Relaxed crystal structures

ZrSiS (I4/mmm), relaxed in r2SCAN:
{"group": "I4/mmm", "cell": {"a": 3.558, "c": 16.234}, "sites": [["Zr", "4e", 0, 0, 0.1362], ["Si", "4c", 0, 0.5, 0], ["S", "4e", 0, 0, 0.3101]]}

ZrSiS (R-3m), relaxed in r2SCAN:
{"group": "R-3m", "cell": {"a": 3.676, "c": 32.229}, "sites": [["Zr", "6c", 0, 0, 0.2598], ["Si", "6c", 0, 0, 0.3497], ["S", "6c", 0, 0, 0.1172]]}

TiSiS (I4/mmm), relaxed in PBEsol:
{"group": "I4/mmm", "cell": {"a": 3.378, "c": 15.294}, "sites": [["Ti", "4e", 0, 0, 0.1396], ["Si", "4c", 0, 0.5, 0], ["S", "4e", 0, 0, 0.3086]]}
